Relaxed point defects in Cd2OTe (I-42d)

Each is one defect in a periodic cell, named by the atoms that it adds and removes. Nearby atoms may have rearranged, and its site needn't be the most stable one. Unless it was free, the lattice is the bulk crystal's, which may come from another functional.

One interstitial Cl atom (Cd24ClO12Te12, charge -1), loosely relaxed in r2SCAN:
49
Lattice="2.8981 -8.6944 -5.6637 2.8981 8.6944 -5.6637 8.6944 -2.8981 5.6637" pbc="T T T"
O 5.811 0.004 -11.255
O 5.823 -2.873 -8.463
O 5.801 2.888 -8.47
Te 8.715 0.009 -8.42
Cd 4.542 -3.839 -6.954
Cd 7.19 -1.89 -7.02
Cd 4.331 2.042 -7.034
O 8.649 -2.84 -5.667
O 3.015 -2.98 -5.609
Te 5.704 0.027 -5.612
Te 11.533 0.014 -5.638
O 2.924 2.932 -5.623
Te 5.905 -5.839 -5.536
Cd 7.99 -4.4 -4.27
Cd 7.759 1.481 -4.309
Cd 3.837 -7.257 -4.201
Cd 9.62 -1.469 -4.225
Cd 3.715 -1.434 -4.203
Cd 3.809 4.35 -4.219
Cd 13.549 -4.299 -4.145
Te 5.791 -2.994 -2.962
O 8.662 0.03 -2.975
O 8.792 -5.892 -2.884
O 2.839 0.02 -2.821
Te 5.81 2.914 -2.812
Te 11.571 -2.864 -2.733
Cd 7.086 -0.982 -1.662
Cd 10.21 1.002 -1.574
Cd 7.156 5.051 -1.512
Cd 7.305 -6.615 -1.406
Cd 10.282 -5.112 -1.44
Cd 4.332 -4.848 -1.408
Cd 1.417 -0.877 -1.381
Cd 4.289 0.945 -1.433
Te 8.71 -3.246 -0.115
O 5.704 -0.001 -0.063
Te 8.677 3.255 -0.058
O 5.785 -5.775 -0.028
Te 2.878 -2.871 0.004
Cl 8.625 -0.028 0.036
Cd 10.7 -7.314 1.39
Cd 6.697 -4.316 1.401
Cd 4.859 -1.387 1.38
Cd 10.554 -1.431 1.403
Cd 6.822 1.364 1.37
Te 8.762 -5.774 2.798
O 5.794 -2.832 2.766
Te 8.736 -0.048 3.243
Cd 7.133 -2.106 4.384

One interstitial Cl atom (Cd24ClO12Te12, charge +1), loosely relaxed in r2SCAN:
49
Lattice="2.8981 -8.6944 -5.6637 2.8981 8.6944 -5.6637 8.6944 -2.8981 5.6637" pbc="T T T"
O 5.877 -2.853 -8.516
Cd 4.408 1.987 -7.294
Cd 7.363 -1.897 -7.214
Cd 4.467 -3.659 -7.023
O 3.023 2.862 -5.86
O 8.699 -2.906 -5.776
Te 5.793 -0.005 -5.813
Te 5.771 -5.777 -5.735
O 2.926 -2.785 -5.714
O 3.008 8.603 -5.641
Te 5.828 5.797 -5.528
Cd 2.383 1.239 -4.489
Cd 7.774 1.399 -4.361
Cd 3.806 -7.202 -4.317
Cd 13.593 -4.429 -4.287
Cd 7.71 -4.27 -4.342
Cd 9.585 -1.53 -4.326
Cd 3.735 4.3 -4.288
Cd 9.536 -7.169 -4.171
Cd 3.99 -1.481 -4.245
O 2.918 -5.686 -2.968
Te 11.617 -2.891 -2.981
O 8.773 0.011 -2.952
Te 5.763 2.789 -2.955
Te 5.884 -8.603 -2.918
O 8.671 -5.598 -2.851
O 8.614 5.647 -2.875
Te 5.889 -2.849 -2.751
O 3.039 -0.035 -2.84
Te 10.451 -8.638 -1.821
Cd 7.122 -6.475 -1.58
Cd 10.17 0.896 -1.454
Cd 7.142 4.709 -1.494
Cd 4.244 -4.781 -1.441
Cd 10.116 -4.724 -1.403
Cd 7.356 -0.787 -1.421
Cd 4.43 0.92 -1.381
Cd 1.71 -0.916 -1.334
O 5.694 -5.756 -0.075
O 5.884 0.032 0.029
Te 8.627 2.821 -0.002
Te 8.509 -8.309 0.15
Te 8.696 -2.747 0.134
Cd 6.674 -4.399 1.298
Cd 10.701 -7.001 1.467
Cd 5.02 -1.415 1.462
Cl 9.913 0.389 2.201
Te 8.666 -5.632 2.948
Cd 7.394 -2.74 4.083
